Relaxed surfaces of MoMn2O5 (I41/amd)

Miller indices refer to the conventional cell with roughly a = 6.0 Å, c = 12.3 Å. A slab's termination, or an adsorbate's site, needn't be the most stable one. Unless it was free, the lattice is the bulk crystal's, which may come from another functional.

A (001) slab (16 Mn, 8 Mo and 40 O atoms), relaxed in r2SCAN:
64
Lattice="5.8689 0 0 0 11.7378 0 0 0 27.3702" pbc="T T F"
O 4.559 1.504 7.56
O 4.244 4.365 7.56
O 4.244 7.373 7.56
O 4.559 10.234 7.56
Mn 5.749 0 8.02
Mn 3.054 5.869 8.02
Mo 4.402 2.934 8.589
Mo 4.402 8.803 8.589
O 1.278 0 9.2
O 1.657 5.869 9.2
O 2.939 2.876 9.608
O 5.864 2.993 9.608
O 5.864 8.745 9.608
O 2.939 8.862 9.608
Mn 1.596 1.492 10.543
Mn 1.338 4.377 10.543
Mn 1.338 7.361 10.543
Mn 1.596 10.246 10.543
O 3.369 0 10.833
O 5.434 5.869 10.833
O 0.383 0 11.61
O 2.551 5.869 11.61
O 1.467 2.934 12.009
O 1.467 8.803 12.009
Mo 4.563 0 12.138
Mo 4.24 5.869 12.138
O 4.354 1.507 13.069
O 4.449 4.362 13.069
O 4.449 7.376 13.069
O 4.354 10.231 13.069
Mn 0 2.915 13.685
Mn 2.934 2.954 13.685
Mn 0 8.823 13.685
Mn 2.934 8.784 13.685
O 1.515 1.507 14.301
O 1.42 4.362 14.301
O 1.42 7.376 14.301
O 1.515 10.231 14.301
Mo 1.306 0 15.232
Mo 1.629 5.869 15.232
O 4.402 2.934 15.361
O 4.402 8.803 15.361
O 5.486 0 15.76
O 3.317 5.869 15.76
O 2.5 0 16.537
O 0.435 5.869 16.537
Mn 4.273 1.492 16.827
Mn 4.531 4.377 16.827
Mn 4.531 7.361 16.827
Mn 4.273 10.246 16.827
O 2.93 2.876 17.762
O 0.005 2.993 17.762
O 0.005 8.745 17.762
O 2.93 8.862 17.762
O 4.591 0 18.17
O 4.212 5.869 18.17
Mo 1.467 2.934 18.782
Mo 1.467 8.803 18.782
Mn 0.12 0 19.35
Mn 2.815 5.869 19.35
O 1.31 1.504 19.81
O 1.625 4.365 19.81
O 1.625 7.373 19.81
O 1.31 10.234 19.81

A (001) slab (8 Mn, 4 Mo and 20 O atoms), relaxed in r2SCAN with the first 16 atoms held:
32
Lattice="5.8689 0 0 0 5.8689 0 0 0 28.3365" pbc="T T F"
O 2.934 1.467 11.454
Mo 0 4.402 11.454
O 1.49 4.402 12.42
O 4.379 4.402 12.42
Mn 2.934 0 13.053
Mn 2.934 2.934 13.053
O 1.49 1.467 13.685
O 4.379 1.467 13.685
Mo 0 1.467 14.651
O 2.934 4.402 14.651
O 0 2.957 15.618
O 0 5.846 15.618
Mn 1.467 4.402 16.25
Mn 4.402 4.402 16.25
O 2.934 2.957 16.883
O 2.934 5.846 16.883
O 1.548 4.402 7.144
O 4.321 4.402 7.144
Mo 2.934 4.402 8.114
O 2.934 0.076 9.185
O 2.934 2.859 9.185
Mn 1.585 1.467 9.958
Mn 4.284 1.467 9.958
O 0 0.053 10.482
O 0 2.882 10.482
Mo 2.934 1.467 17.842
O 0 4.402 18.287
O 1.439 1.467 18.761
O 4.43 1.467 18.761
Mn 0 0.063 19.593
Mn 0 2.871 19.593
O 0 1.467 20.813

A (114) slab (20 Mn, 10 Mo and 50 O atoms), relaxed in r2SCAN with the first 34 atoms held:
80
Lattice="8.2999 0 0 4.1499 10.4779 0 0 0 28.795" pbc="T T F"
Mn 4.15 0.616 11.865
Mn 10.375 5.855 11.865
O 2.091 1.015 12.356
O 8.316 6.228 12.376
O 3.112 7.652 12.498
Mo 7.262 7.652 12.498
O 6.241 3.812 12.64
O 8.316 9.077 12.62
Mn 8.3 4.211 13.131
Mn 10.375 9.45 13.131
O 2.059 4.61 13.622
O 4.134 9.823 13.642
Mo 1.037 0.77 13.764
O 5.187 0.77 13.764
O 8.284 2.194 13.887
O 6.209 7.408 13.906
Mn 6.225 2.567 14.398
Mn 4.15 7.806 14.398
O 4.166 2.941 14.908
O 10.391 8.205 14.889
Mo 3.112 4.365 15.031
O 7.262 4.365 15.031
O 2.091 0.525 15.173
O 4.166 5.79 15.153
Mn 4.15 0.924 15.664
Mn 6.225 6.163 15.664
O 6.209 1.323 16.155
O 8.284 6.536 16.175
O 5.187 7.96 16.297
Mo 9.337 7.96 16.297
O 2.059 4.12 16.439
O 8.284 9.385 16.42
Mn 8.3 4.519 16.93
Mn 6.225 9.758 16.93
O 10.199 7.402 7.168
O 6.425 0.248 8.363
O 8.752 5.292 8.419
Mo 9.347 6.974 8.563
O 7.966 8.086 8.826
Mn 6.632 9.349 9.525
Mo 7.387 0.273 9.745
Mn 8.186 3.903 9.663
O 4.456 9.381 9.694
O 8.374 1.811 9.786
O 6.183 3.969 9.769
O 10.482 6.991 10.007
O 3.061 0.556 10.118
Mn 2.036 2.186 10.62
Mn 4.052 7.641 10.772
O 6.178 7.857 11.094
O 6.326 0.093 11.196
Mo 5.179 4.029 11.211
O 9.417 3.96 11.238
O 4.028 2.688 11.28
O 4.223 5.531 11.27
O 4.218 10.183 17.384
Mo 7.379 1.173 17.506
O 6.336 4.933 17.58
O 10.448 7.598 17.618
O 3.049 1.125 17.719
O 8.449 2.616 17.688
Mn 2.263 2.929 18.221
Mn 4.161 8.129 18.199
O 6.096 8.462 18.792
O 4.271 3.208 18.87
O 6.436 0.978 18.954
Mo 5.268 4.687 19.015
O 9.817 4.614 19.131
O 4.173 6.076 19.087
O 8.636 9.425 19.311
Mn 4.296 1.072 19.382
Mn 10.442 6.623 19.569
O 11.306 8.368 19.936
Mo 7.426 8.32 19.995
Mn 8.212 4.682 20.089
O 8.334 6.709 20.078
O 6.319 4.554 20.455
Mn 10.377 9.892 20.606
O 5.038 0.809 21.05
O 6.939 8.836 21.53
